Relaxed structures: P4/nmm Ba2OTe(001) on P-1 HfZrO4(001) [baddeleyite (001)]

1 cell of Ba2OTe(001) on 1 of HfZrO4(001), with [010] along [100]; the film is strained by +3.0% and +1.5% in the plane and −0.6% along its normal. The learned potential PET-MAD placed the film on the substrate, for up to three pairs of terminations. DFT then relaxed up to 6 Å on each side of the interface, with the rest of the substrate held and the rest of the film rigid, and the same atoms of each slab alone.

The interface (8 Ba, 8 Hf, 36 O, 4 Te and 8 Zr atoms), relaxed in r2SCAN+rVV10:
64
Lattice="5.1182 0 0 0.0125 5.1936 0 0 0 53.76" pbc="T T F"
O 2.811 3.72 7.416
O 5.106 1.075 7.759
Zr 1.569 5.01 8.312
Hf 3.939 2.479 8.593
O 0.357 3.677 9.075
O 2.361 1.356 9.482
O 2.75 3.999 9.986
O 4.689 1.725 10.523
Hf 1.266 2.856 10.898
Zr 3.507 0.26 11.279
O 0.067 4.308 11.643
O 1.918 1.36 12.239
O 2.393 3.861 12.548
O 4.216 0.894 13.234
Zr 0.838 4.999 13.509
Hf 3.048 2.41 13.937
O 4.775 3.48 14.215
O 1.483 1.296 14.918
O 1.979 3.943 15.134
O 3.805 1.758 15.838
Hf 0.415 2.828 16.115
Zr 2.624 0.239 16.543
O 4.364 4.344 16.818
O 1.045 1.368 17.53
O 1.555 3.859 17.746
O 3.354 0.883 18.458
Zr 5.094 4.988 18.733
Hf 2.185 2.399 19.161
O 3.913 3.469 19.439
O 0.621 1.284 20.142
O 1.117 3.932 20.358
O 2.943 1.747 21.061
Hf 4.67 2.817 21.339
Zr 1.762 0.228 21.767
O 3.502 4.333 22.042
O 0.193 1.351 22.734
O 0.682 3.846 23.026
O 2.503 0.887 23.664
Zr 4.225 4.981 23.981
Hf 1.311 2.353 24.386
O 3.043 3.455 24.649
O 4.913 1.254 25.294
O 0.276 3.935 25.771
O 2.159 1.567 26.285
Hf 3.773 2.78 26.523
Zr 0.987 0.217 27.125
O 2.718 4.186 27.461
O 4.831 1.708 27.839
Ba 3.319 2.441 29.968
Te 0.813 4.971 30.274
O 3.388 2.418 32.408
Ba 3.379 5.019 33.212
Ba 0.81 2.422 33.261
O 0.819 5.019 34.093
Te 3.372 2.422 36.182
Ba 0.818 5.019 36.52
Ba 3.371 2.422 39.848
Te 0.819 5.019 40.186
O 3.371 2.421 42.276
Ba 0.802 2.422 43.149
Ba 3.37 5.018 43.108
O 0.824 5.025 44.002
Te 3.374 2.426 46.055
Ba 0.824 5.023 46.372

The strained slab of P4/nmm Ba2OTe(001) alone (8 Ba, 4 O and 4 Te atoms), relaxed in r2SCAN+rVV10:
16
Lattice="5.1182 0 0 0.0125 5.1936 0 0 0 30.24" pbc="T T F"
Ba 3.368 2.442 6.934
Te 0.812 5.037 7.251
O 3.369 2.443 9.305
Ba 0.808 2.442 10.194
Ba 3.373 5.039 10.159
O 0.814 5.037 11.027
Te 3.367 2.441 13.117
Ba 0.814 5.038 13.455
Ba 3.366 2.44 16.783
Te 0.814 5.037 17.121
O 3.366 2.439 19.211
Ba 3.366 5.036 20.043
Ba 0.797 2.44 20.084
O 0.82 5.043 20.937
Te 3.37 2.445 22.99
Ba 0.819 5.042 23.306

The interface (8 Ba, 8 Hf, 36 O, 4 Te and 8 Zr atoms), relaxed in r2SCAN+rVV10:
64
Lattice="5.1182 0 0 0.0125 5.1936 0 0 0 53.76" pbc="T T F"
O 3.239 4.133 7.448
O 0.469 1.612 7.768
Hf 2.005 2.866 8.372
Zr 4.379 0.219 8.577
O 0.769 4.178 9.112
O 2.803 1.336 9.508
O 3.156 3.843 10.03
O 5.11 0.973 10.548
Zr 1.675 5.004 10.941
Hf 3.931 2.415 11.324
O 0.477 3.546 11.688
O 2.356 1.329 12.275
O 2.816 3.974 12.591
O 4.668 1.769 13.262
Hf 1.277 2.839 13.54
Zr 3.487 0.25 13.967
O 0.108 4.355 14.243
O 1.907 1.379 14.955
O 2.418 3.871 15.171
O 4.216 0.894 15.883
Zr 0.838 4.999 16.158
Hf 3.048 2.41 16.586
O 4.775 3.48 16.863
O 1.483 1.296 17.567
O 1.979 3.943 17.783
O 3.805 1.758 18.486
Hf 0.415 2.828 18.764
Zr 2.624 0.239 19.192
O 4.364 4.344 19.467
O 1.045 1.368 20.179
O 1.555 3.859 20.395
O 3.354 0.883 21.107
Zr 5.094 4.988 21.382
Hf 2.185 2.399 21.81
O 3.913 3.469 22.087
O 0.628 1.285 22.771
O 1.107 3.936 23.06
O 2.948 1.734 23.698
Hf 4.656 2.815 24.007
Zr 1.75 0.259 24.421
O 3.499 4.34 24.681
O 0.229 1.374 25.337
O 0.708 3.841 25.801
O 2.582 1.033 26.335
Zr 4.203 4.991 26.596
Hf 1.393 2.382 27.127
O 3.101 3.575 27.486
O 0.148 0.91 27.877
Ba 3.579 0.341 29.955
Te 1.081 2.984 30.244
O 3.655 0.354 32.379
Ba 1.076 0.357 33.23
Ba 3.644 2.952 33.183
O 1.085 2.954 34.063
Te 3.638 0.358 36.152
Ba 1.085 2.955 36.49
Ba 3.637 0.358 39.819
Te 1.085 2.955 40.156
O 3.637 0.357 42.246
Ba 1.068 0.358 43.119
Ba 3.637 2.954 43.078
O 1.091 2.961 43.972
Te 3.641 0.362 46.026
Ba 1.09 2.959 46.342
